Relaxed structures from a DFT study of these cases:
- the reaction Si(OCH3)* + CH3OH(g) → Si(OCH3)2* + H* (on O) at a top Si atom (originally bonded to 4 O) on amorphous SiO2 with 1.4 free OH per nm²
- a top Si atom (originally bonded to 4 O) carrying 1 OCH3 (the surface has 1 H on its O atoms) on amorphous SiO2 with 1.4 free OH per nm²
- a top Si atom (originally bonded to 4 O) carrying 2 OCH3 (the surface has 2 H on its O atoms) on amorphous SiO2 with 1.4 free OH per nm²

They can include metastable forms and reference structures, such as a clean host or a free molecule. Learned potentials proposed many of the starting structures, and made any amorphous part.

A slab (C2H16O60Si29), relaxed in r2SCAN+rVV10 with the first 34 atoms held:
107
Lattice="12.0481 0 0 -0.1842 12.0409 0 0 0 30" pbc="T T F"
H 6.495 8.504 6
H 1.397 2.37 6.221
H 5.891 4.253 6.189
H 11.44 11.547 6.235
O 0.269 11.591 6.618
O 0.771 2.226 6.933
O 8.161 3.645 7.092
H 10.633 4.226 7.212
Si 6.606 3.958 7.436
Si 6.571 8.685 7.449
Si 0.771 0.764 7.654
O 7.192 10.182 7.744
H 2.94 4.14 7.884
Si 9.444 3.98 8.027
O 5.941 2.668 8.148
O 7.549 7.546 8.092
O 5.076 8.57 8.086
O 2.237 0.405 8.21
O 6.488 5.182 8.481
O 9.145 0.083 8.704
O 11.695 0.874 8.784
O 9.067 5.368 8.81
O 3.884 10.753 8.875
O 9.703 2.679 8.951
Si 7.654 6.183 8.968
Si 7.948 10.878 9.001
Si 3.326 0.06 9.346
Si 10.2 1.178 9.301
Si 4.285 9.267 9.312
O 8.806 9.659 9.647
O 2.968 8.441 9.835
O 6.863 11.426 10.101
O 5.329 9.28 10.562
O 2.308 11.819 10.685
Si 3.05 4.29 9.373
O 4.469 1.137 9.635
Si 5.366 2.456 9.622
O 3.103 5.881 9.555
O 4.424 3.693 10.028
O 1.826 3.641 10.228
O 6.703 2.323 10.525
O 7.341 6.39 10.548
Si 2.874 7.046 10.626
O 10.354 1.052 10.884
O 1.439 6.888 11.318
Si 9.115 9.46 11.263
O 9.089 3.199 11.605
O 11.754 3.185 11.679
O 4.118 7.104 11.674
O 10.552 10.058 11.661
Si 7.042 11.536 11.701
Si 7.672 2.463 11.775
Si 1.318 3.354 11.753
O 8.968 7.936 11.775
Si 10.446 2.305 11.912
Si 5.031 8.424 11.94
Si 7.677 6.981 12.019
Si 1.97 0.293 12.148
O 7.965 10.289 12.078
O 8.129 0.863 12.197
O 1.973 1.936 12.241
O 6.433 7.905 12.546
O 0.28 11.823 12.468
O 5.723 11.816 12.584
O 1.607 4.664 12.703
O 11.377 6.061 12.671
Si 0.931 6.194 12.7
O 4.245 9.393 12.935
O 6.827 3.041 12.98
Si 11.226 10.736 12.989
H 11.01 5.315 13.175
O 7.87 5.851 13.169
O 2.81 11.692 13.228
O 10.321 1.678 13.373
O -0.019 9.567 13.768
Si 9.072 0.597 13.909
O 1.395 7.239 13.867
Si 3.542 10.434 13.949
O 9.989 11.379 13.867
Si 5.947 12.015 14.244
H 10.505 3.167 14.434
O 7.537 11.669 14.401
Si 7.053 2.657 14.553
O 10.763 4.097 14.577
Si 1.073 8.68 14.601
H 6.292 7.432 14.745
O 5.91 1.505 14.805
O 8.477 1.918 14.79
Si 7.57 5.62 14.776
O 2.438 9.575 14.754
O 4.775 11.061 14.848
O 7.03 4.123 15.224
O 6.445 6.654 15.288
O 8.975 5.833 15.555
H 1.117 4.817 15.878
Si 10.246 4.891 15.902
O 0.537 8.408 16.09
H -0.062 7.65 16.2
O 11.446 5.901 16.364
C 0.657 5.308 16.739
O 9.907 3.792 17.036
H 1.306 6.109 17.085
H 0.511 4.58 17.539
H 8.116 4.321 17.948
C 9.145 4.065 18.208
H 9.145 3.165 18.82
H 9.583 4.886 18.782

A slab (C2H16O60Si29), relaxed in r2SCAN+rVV10 with the first 34 atoms held:
107
Lattice="12.0481 0 0 -0.1842 12.0409 0 0 0 30" pbc="T T F"
H 6.495 8.504 6
H 1.397 2.37 6.221
H 5.891 4.253 6.189
H 11.44 11.547 6.235
O 0.269 11.591 6.618
O 0.771 2.226 6.933
O 8.161 3.645 7.092
H 10.633 4.226 7.212
Si 6.606 3.958 7.436
Si 6.571 8.685 7.449
Si 0.771 0.764 7.654
O 7.192 10.182 7.744
H 2.94 4.14 7.884
Si 9.444 3.98 8.027
O 5.941 2.668 8.148
O 7.549 7.546 8.092
O 5.076 8.57 8.086
O 2.237 0.405 8.21
O 6.488 5.182 8.481
O 9.145 0.083 8.704
O 11.695 0.874 8.784
O 9.067 5.368 8.81
O 3.884 10.753 8.875
O 9.703 2.679 8.951
Si 7.654 6.183 8.968
Si 7.948 10.878 9.001
Si 3.326 0.06 9.346
Si 10.2 1.178 9.301
Si 4.285 9.267 9.312
O 8.806 9.659 9.647
O 2.968 8.441 9.835
O 6.863 11.426 10.101
O 5.329 9.28 10.562
O 2.308 11.819 10.685
Si 3.042 4.292 9.376
O 3.097 5.884 9.545
O 4.466 1.14 9.633
Si 5.362 2.459 9.622
O 4.416 3.694 10.026
O 1.819 3.667 10.252
O 6.691 2.334 10.533
O 7.351 6.405 10.543
Si 2.898 7.046 10.624
O 10.349 1.052 10.883
O 1.466 6.894 11.335
Si 9.123 9.446 11.262
O 9.075 3.192 11.612
O 11.731 3.181 11.676
O 4.149 7.091 11.658
O 10.569 10.016 11.672
Si 7.05 11.524 11.701
Si 7.664 2.449 11.784
Si 1.285 3.354 11.763
O 9.008 7.9 11.794
Si 10.427 2.297 11.933
Si 5.035 8.428 11.943
Si 7.65 6.989 12.021
O 7.987 10.28 12.072
Si 1.974 0.29 12.153
O 8.116 0.852 12.189
O 1.952 1.937 12.244
H 10.842 6.831 12.37
O 6.47 7.985 12.503
O 0.293 11.792 12.475
O 5.731 11.773 12.589
O 1.531 4.671 12.731
O 11.366 6.092 12.708
Si 0.947 6.22 12.718
O 4.202 9.388 12.902
O 6.827 3.012 13.003
Si 11.235 10.716 13
O 7.76 5.848 13.171
O 2.818 11.7 13.237
O 10.313 1.639 13.369
O -0.024 9.532 13.78
Si 9.097 0.588 13.931
O 1.403 7.24 13.899
Si 3.551 10.43 13.944
O 10.004 11.347 13.89
Si 5.966 11.973 14.246
H 10.606 5.692 14.378
O 7.559 11.634 14.398
O 5.507 6.129 14.474
Si 7.06 2.609 14.573
Si 7.028 5.604 14.641
Si 1.092 8.69 14.636
O 5.916 1.455 14.809
O 8.478 1.88 14.826
O 2.455 9.575 14.763
O 4.792 11.021 14.847
H 4.849 5.814 15.096
O 6.984 4.07 15.247
O 10.353 5.474 15.29
O 7.864 6.47 15.712
H 8.422 9.303 15.67
O 9.995 7.982 16
O 0.574 8.441 16.131
Si 9.422 6.452 16.172
H 11.667 8.226 16.188
C 9.226 9.133 16.385
H 9.896 9.991 16.375
H 8.812 9.003 17.387
O 9.443 5.973 17.712
H 11.258 4.994 17.98
C 10.662 5.791 18.429
H 11.253 6.711 18.444
H 10.407 5.518 19.451

A slab (C2H16O60Si29), relaxed in r2SCAN+rVV10 with the first 34 atoms held:
107
Lattice="12.0481 0 0 -0.1842 12.0409 0 0 0 30" pbc="T T F"
H 6.495 8.504 6
H 1.397 2.37 6.221
H 5.891 4.253 6.189
H 11.44 11.547 6.235
O 0.269 11.591 6.618
O 0.771 2.226 6.933
O 8.161 3.645 7.092
H 10.633 4.226 7.212
Si 6.606 3.958 7.436
Si 6.571 8.685 7.449
Si 0.771 0.764 7.654
O 7.192 10.182 7.744
H 2.94 4.14 7.884
Si 9.444 3.98 8.027
O 5.941 2.668 8.148
O 7.549 7.546 8.092
O 5.076 8.57 8.086
O 2.237 0.405 8.21
O 6.488 5.182 8.481
O 9.145 0.083 8.704
O 11.695 0.874 8.784
O 9.067 5.368 8.81
O 3.884 10.753 8.875
O 9.703 2.679 8.951
Si 7.654 6.183 8.968
Si 7.948 10.878 9.001
Si 3.326 0.06 9.346
Si 10.2 1.178 9.301
Si 4.285 9.267 9.312
O 8.806 9.659 9.647
O 2.968 8.441 9.835
O 6.863 11.426 10.101
O 5.329 9.28 10.562
O 2.308 11.819 10.685
Si 3.053 4.295 9.373
O 3.126 5.885 9.546
O 4.469 1.136 9.633
Si 5.363 2.455 9.621
O 4.424 3.691 10.029
O 1.827 3.661 10.235
O 6.694 2.315 10.531
O 7.358 6.404 10.546
Si 2.891 7.044 10.622
O 10.34 1.048 10.884
O 1.454 6.881 11.304
Si 9.114 9.459 11.262
O 9.074 3.199 11.598
O 11.742 3.173 11.644
Si 1.297 3.358 11.75
O 4.127 7.104 11.677
O 10.554 10.049 11.659
Si 7.036 11.529 11.702
Si 7.665 2.456 11.778
O 9.002 7.923 11.795
Si 10.433 2.312 11.903
Si 5.037 8.427 11.947
Si 7.67 6.984 12.026
Si 1.969 0.3 12.146
O 7.964 10.282 12.075
O 8.127 0.855 12.201
O 1.964 1.943 12.235
H 10.778 6.773 12.536
O 6.448 7.923 12.522
O 0.279 11.822 12.464
O 11.355 6.008 12.632
O 5.719 11.816 12.586
O 1.547 4.672 12.705
Si 0.908 6.202 12.681
O 4.231 9.402 12.922
O 6.831 3.025 12.994
Si 11.224 10.741 12.985
O 7.882 5.837 13.144
O 2.804 11.7 13.23
O 10.31 1.674 13.359
O 1.36 7.247 13.847
O -0.037 9.563 13.767
Si 9.065 0.589 13.9
Si 3.535 10.436 13.944
O 9.986 11.376 13.862
Si 5.943 12.009 14.248
O 7.533 11.661 14.396
Si 7.069 2.645 14.566
H 10.881 2.787 14.61
Si 1.063 8.681 14.599
Si 7.899 5.495 14.749
O 2.425 9.578 14.745
O 5.921 1.5 14.823
O 8.49 1.899 14.809
O 4.764 11.065 14.847
O 11.367 3.419 15.166
O 7.093 4.121 15.224
O 9.443 5.321 15.153
O 7.182 6.758 15.455
Si 10.641 4.607 15.979
H 1.5 4.683 16.024
O 0.518 8.383 16.079
O 11.776 5.757 16.246
H 0.039 7.54 16.182
H 7.045 6.742 16.403
C 0.997 5.314 16.759
H 1.6 6.198 16.957
H 10.209 2.057 17.244
O 10.112 4.128 17.436
H 8.594 2.723 17.571
H 0.857 4.755 17.688
C 9.66 2.83 17.787
H 9.818 2.694 18.857

A slab (C2H16O60Si29), relaxed in r2SCAN+rVV10 with the first 34 atoms held:
107
Lattice="12.0481 0 0 -0.1842 12.0409 0 0 0 30" pbc="T T F"
H 6.495 8.504 6
H 1.397 2.37 6.221
H 5.891 4.253 6.189
H 11.44 11.547 6.235
O 0.269 11.591 6.618
O 0.771 2.226 6.933
O 8.161 3.645 7.092
H 10.633 4.226 7.212
Si 6.606 3.958 7.436
Si 6.571 8.685 7.449
Si 0.771 0.764 7.654
O 7.192 10.182 7.744
H 2.94 4.14 7.884
Si 9.444 3.98 8.027
O 5.941 2.668 8.148
O 7.549 7.546 8.092
O 5.076 8.57 8.086
O 2.237 0.405 8.21
O 6.488 5.182 8.481
O 9.145 0.083 8.704
O 11.695 0.874 8.784
O 9.067 5.368 8.81
O 3.884 10.753 8.875
O 9.703 2.679 8.951
Si 7.654 6.183 8.968
Si 7.948 10.878 9.001
Si 3.326 0.06 9.346
Si 10.2 1.178 9.301
Si 4.285 9.267 9.312
O 8.806 9.659 9.647
O 2.968 8.441 9.835
O 6.863 11.426 10.101
O 5.329 9.28 10.562
O 2.308 11.819 10.685
Si 3.03 4.289 9.377
O 4.46 1.144 9.633
Si 5.356 2.463 9.618
O 3.057 5.88 9.559
O 4.41 3.699 10.023
O 1.81 3.651 10.247
O 6.686 2.326 10.52
O 7.347 6.403 10.546
Si 2.901 7.051 10.634
O 10.34 1.055 10.885
Si 9.123 9.435 11.263
O 1.49 6.943 11.388
O 9.056 3.198 11.601
O 4.173 7.076 11.643
O 11.715 3.183 11.669
O 10.572 9.997 11.686
Si 7.049 11.516 11.699
Si 7.649 2.45 11.776
Si 1.269 3.353 11.757
O 8.998 7.894 11.797
Si 10.409 2.306 11.93
Si 5.04 8.423 11.937
Si 7.642 6.983 12.03
Si 1.966 0.293 12.148
O 7.993 10.281 12.071
O 8.103 0.853 12.19
O 1.939 1.939 12.246
H 10.79 6.854 12.516
O 6.471 7.994 12.508
O 0.285 11.792 12.465
O 11.333 6.056 12.59
O 5.721 11.746 12.58
O 1.505 4.678 12.718
Si 0.899 6.22 12.712
O 4.174 9.373 12.879
O 6.792 3.003 12.983
Si 11.219 10.732 13.003
O 7.725 5.842 13.183
O 2.81 11.702 13.234
O 10.284 1.671 13.375
O -0.044 9.582 13.843
Si 9.069 0.609 13.922
O 1.264 7.22 13.949
Si 3.54 10.421 13.92
O 9.987 11.381 13.867
H 10.574 5.275 14.089
Si 5.951 11.95 14.236
O 7.545 11.632 14.394
Si 7 2.597 14.555
O 5.556 6.249 14.608
Si 1.056 8.692 14.646
Si 7.036 5.591 14.68
O 2.439 9.566 14.735
O 5.869 1.431 14.784
O 8.427 1.888 14.816
O 4.78 10.991 14.835
O 10.284 5.065 14.991
H 8.781 9.259 14.985
H 4.877 5.842 15.148
O 6.854 4.044 15.231
O 10.122 7.686 15.188
C 9.507 8.875 15.703
O 7.993 6.291 15.759
Si 9.626 6.276 15.84
H 10.281 9.623 15.864
O 0.641 8.44 16.194
H 9 8.686 16.653
H 1.082 9.018 16.82
H 11.633 4.88 17.438
O 9.948 6.098 17.412
H 11.938 6.607 17.736
C 11.243 5.784 17.913
H 11.149 5.611 18.984

A slab (C2H16O60Si29), relaxed in r2SCAN+rVV10 with the first 34 atoms held:
107
Lattice="12.0481 0 0 -0.1842 12.0409 0 0 0 30" pbc="T T F"
H 6.495 8.504 6
H 1.397 2.37 6.221
H 5.891 4.253 6.189
H 11.44 11.547 6.235
O 0.269 11.591 6.618
O 0.771 2.226 6.933
O 8.161 3.645 7.092
H 10.633 4.226 7.212
Si 6.606 3.958 7.436
Si 6.571 8.685 7.449
Si 0.771 0.764 7.654
O 7.192 10.182 7.744
H 2.94 4.14 7.884
Si 9.444 3.98 8.027
O 5.941 2.668 8.148
O 7.549 7.546 8.092
O 5.076 8.57 8.086
O 2.237 0.405 8.21
O 6.488 5.182 8.481
O 9.145 0.083 8.704
O 11.695 0.874 8.784
O 9.067 5.368 8.81
O 3.884 10.753 8.875
O 9.703 2.679 8.951
Si 7.654 6.183 8.968
Si 7.948 10.878 9.001
Si 3.326 0.06 9.346
Si 10.2 1.178 9.301
Si 4.285 9.267 9.312
O 8.806 9.659 9.647
O 2.968 8.441 9.835
O 6.863 11.426 10.101
O 5.329 9.28 10.562
O 2.308 11.819 10.685
Si 2.91 4.273 9.384
Si 5.317 2.517 9.611
O 2.992 5.865 9.581
O 4.489 1.136 9.654
O 4.277 3.672 10.014
O 1.671 3.62 10.253
O 6.654 2.709 10.481
O 7.385 6.438 10.545
Si 2.879 7.053 10.646
O 10.351 1.03 10.896
Si 9.194 9.524 11.254
O 1.48 6.876 11.419
O 10.723 9.943 11.576
Si 7.636 2.616 11.726
O 9.139 3.232 11.71
O 4.151 7.117 11.664
Si 7.123 11.643 11.68
Si 1.273 3.265 11.811
O 9.022 7.998 11.802
O 7.958 1.05 11.922
Si 5.06 8.444 11.941
O 11.741 2.964 12
Si 7.705 7.052 12.007
Si 10.341 2.161 12.059
O 8.174 10.482 12.091
Si 2.067 0.272 12.168
O 2.068 1.906 12.258
O 6.482 7.983 12.514
O 0.391 11.757 12.459
H 11.027 6.792 12.603
O 5.812 11.766 12.632
O 1.625 4.575 12.736
Si 1.115 6.136 12.823
Si 11.628 10.407 12.844
O 6.827 3.233 12.949
O 11.547 6.098 13.025
O 4.316 9.409 12.966
O 7.906 5.936 13.15
O 0.614 9.228 13.251
O 2.889 11.671 13.263
O 10.066 1.422 13.483
O 1.843 7.031 13.979
Si 3.673 10.454 14.005
O 10.651 10.701 14.101
Si 6.144 0.145 14.229
Si 6.859 2.957 14.536
Si 1.412 8.527 14.506
O 7.572 12.012 14.512
Si 9.021 1.03 14.686
O 5.812 1.69 14.699
H 0.693 1.414 14.792
H 9.912 5.554 14.816
Si 7.685 5.718 14.772
O 2.663 9.523 14.869
O 4.866 11.17 14.89
O 8.295 2.423 15.082
O 6.679 4.451 15.131
O 9.15 5.464 15.397
H 6.106 7.171 15.425
O 7.054 7.038 15.464
H 9.49 8.619 15.513
Si 10.838 11.233 15.635
O 9.948 0.395 15.843
C 0.979 0.994 15.761
H 2.065 0.956 15.825
O 0.504 8.251 15.794
O 0.304 11.703 15.914
H 0.001 8.937 16.262
C 9.448 9.122 16.48
H 0.59 1.634 16.554
H 8.52 9.691 16.553
O 10.585 9.992 16.646
H 9.484 8.378 17.271

A slab (C2H16O60Si29), relaxed in r2SCAN+rVV10 with the first 34 atoms held:
107
Lattice="12.0481 0 0 -0.1842 12.0409 0 0 0 30" pbc="T T F"
H 6.495 8.504 6
H 1.397 2.37 6.221
H 5.891 4.253 6.189
H 11.44 11.547 6.235
O 0.269 11.591 6.618
O 0.771 2.226 6.933
O 8.161 3.645 7.092
H 10.633 4.226 7.212
Si 6.606 3.958 7.436
Si 6.571 8.685 7.449
Si 0.771 0.764 7.654
O 7.192 10.182 7.744
H 2.94 4.14 7.884
Si 9.444 3.98 8.027
O 5.941 2.668 8.148
O 7.549 7.546 8.092
O 5.076 8.57 8.086
O 2.237 0.405 8.21
O 6.488 5.182 8.481
O 9.145 0.083 8.704
O 11.695 0.874 8.784
O 9.067 5.368 8.81
O 3.884 10.753 8.875
O 9.703 2.679 8.951
Si 7.654 6.183 8.968
Si 7.948 10.878 9.001
Si 3.326 0.06 9.346
Si 10.2 1.178 9.301
Si 4.285 9.267 9.312
O 8.806 9.659 9.647
O 2.968 8.441 9.835
O 6.863 11.426 10.101
O 5.329 9.28 10.562
O 2.308 11.819 10.685
Si 2.924 4.27 9.389
Si 5.329 2.508 9.61
O 3.018 5.863 9.582
O 4.493 1.131 9.659
O 4.29 3.662 10.024
O 1.676 3.624 10.257
O 6.71 2.681 10.415
O 7.39 6.439 10.551
Si 2.895 7.048 10.649
O 10.346 1.041 10.902
Si 9.224 9.526 11.237
O 1.515 6.841 11.442
O 10.768 9.954 11.465
Si 7.632 2.627 11.707
O 4.172 7.121 11.665
Si 7.158 11.644 11.679
O 9.142 3.233 11.764
Si 1.278 3.262 11.814
O 9.021 8.017 11.79
O 7.95 1.066 11.943
Si 5.069 8.451 11.942
O 11.734 2.981 12.016
Si 7.723 7.065 12.007
Si 10.342 2.14 12.095
O 8.244 10.517 12.084
Si 2.069 0.281 12.165
O 2.077 1.91 12.255
O 0.374 11.798 12.447
O 6.5 8.012 12.525
O 1.644 4.562 12.743
H 10.972 5.545 12.719
Si 11.716 10.363 12.709
O 5.862 11.712 12.655
O 6.716 3.275 12.836
Si 1.118 6.118 12.844
O 0.855 9.276 12.951
O 4.322 9.408 12.973
O 11.576 6.181 13.109
O 7.892 5.963 13.176
O 2.894 11.682 13.263
O 10.077 1.398 13.52
O 1.787 7.053 14.017
Si 3.695 10.473 14
O 10.825 10.408 14.067
Si 6.177 0.146 14.237
Si 1.422 8.61 14.335
Si 6.737 3.007 14.424
O 7.78 0.045 14.575
O 5.772 1.694 14.626
H 6.611 7.802 14.693
Si 9.01 1.155 14.755
Si 7.474 5.759 14.767
O 8.23 2.584 14.923
O 2.66 9.547 14.859
O 4.885 11.174 14.896
O 6.455 4.476 15.024
O 6.743 7.086 15.32
O 0.253 8.709 15.453
Si 10.986 9.669 15.51
O 8.826 5.481 15.613
H 9.061 4.556 15.732
O 9.618 8.911 15.847
H 0.67 12.011 15.808
O 9.804 0.887 16.111
H 10.295 0.068 16.315
O 11.225 10.818 16.654
C 0.429 11.513 16.753
H 1.227 10.818 17.013
H 8.324 7.963 17.108
C 9.358 8.296 17.118
H 10.006 7.43 17.256
H 0.509 0.226 17.531
H 9.512 9.016 17.925

A slab (C2H16O60Si29), relaxed in r2SCAN+rVV10 with the first 34 atoms held:
107
Lattice="12.0481 0 0 -0.1842 12.0409 0 0 0 30" pbc="T T F"
H 6.495 8.504 6
H 1.397 2.37 6.221
H 5.891 4.253 6.189
H 11.44 11.547 6.235
O 0.269 11.591 6.618
O 0.771 2.226 6.933
O 8.161 3.645 7.092
H 10.633 4.226 7.212
Si 6.606 3.958 7.436
Si 6.571 8.685 7.449
Si 0.771 0.764 7.654
O 7.192 10.182 7.744
H 2.94 4.14 7.884
Si 9.444 3.98 8.027
O 5.941 2.668 8.148
O 7.549 7.546 8.092
O 5.076 8.57 8.086
O 2.237 0.405 8.21
O 6.488 5.182 8.481
O 9.145 0.083 8.704
O 11.695 0.874 8.784
O 9.067 5.368 8.81
O 3.884 10.753 8.875
O 9.703 2.679 8.951
Si 7.654 6.183 8.968
Si 7.948 10.878 9.001
Si 3.326 0.06 9.346
Si 10.2 1.178 9.301
Si 4.285 9.267 9.312
O 8.806 9.659 9.647
O 2.968 8.441 9.835
O 6.863 11.426 10.101
O 5.329 9.28 10.562
O 2.308 11.819 10.685
Si 2.919 4.266 9.391
Si 5.328 2.506 9.61
O 3.013 5.86 9.584
O 4.494 1.129 9.656
O 4.289 3.662 10.022
O 1.674 3.628 10.262
O 6.705 2.668 10.422
O 7.391 6.447 10.55
Si 2.895 7.048 10.646
O 10.314 1.021 10.901
Si 9.2 9.526 11.245
O 1.511 6.872 11.435
O 10.73 9.967 11.506
Si 7.625 2.614 11.715
O 4.173 7.114 11.661
Si 7.127 11.635 11.684
O 9.133 3.21 11.762
Si 1.265 3.26 11.819
O 9.031 8.004 11.815
Si 5.063 8.448 11.937
O 7.921 1.05 11.97
O 11.742 2.913 12.005
Si 7.715 7.05 12.014
Si 10.333 2.124 12.098
O 8.194 10.487 12.094
Si 2.072 0.298 12.161
O 2.106 1.925 12.255
O 0.369 11.828 12.4
O 6.494 8.006 12.525
H 10.934 6.775 12.615
O 5.82 11.701 12.646
O 1.591 4.573 12.748
Si 11.701 10.417 12.72
O 6.712 3.272 12.843
Si 1.047 6.119 12.798
O 11.485 6.031 12.875
O 0.803 9.284 12.958
O 4.318 9.395 12.976
O 7.868 5.953 13.184
O 2.871 11.662 13.259
O 10.056 1.377 13.522
O 1.664 7.035 14.022
Si 3.665 10.453 13.997
O 10.849 10.523 14.098
Si 6.137 0.132 14.229
Si 1.368 8.604 14.34
Si 6.737 2.989 14.428
O 7.74 0.002 14.569
O 5.755 1.683 14.622
H 6.38 7.69 14.601
Si 8.982 1.105 14.738
Si 7.445 5.765 14.777
O 2.643 9.503 14.842
O 8.219 2.542 14.928
O 4.851 11.16 14.896
O 6.466 4.457 15.041
O 6.7 7.103 15.293
H 8.482 9.413 15.385
O 0.203 8.762 15.466
Si 11.382 10.148 15.598
H 9.151 4.702 15.737
O 8.791 5.589 15.655
H 9.453 8.061 16.042
O 9.782 0.742 16.076
O 0.272 11.348 16.111
C 9.044 9.051 16.249
H 9.58 11.881 16.429
O 10.097 9.984 16.569
H 8.383 8.986 17.11
H 1.977 0.107 17.208
H 1.666 10.38 17.322
C 1.098 11.312 17.272
H 0.491 11.42 18.173
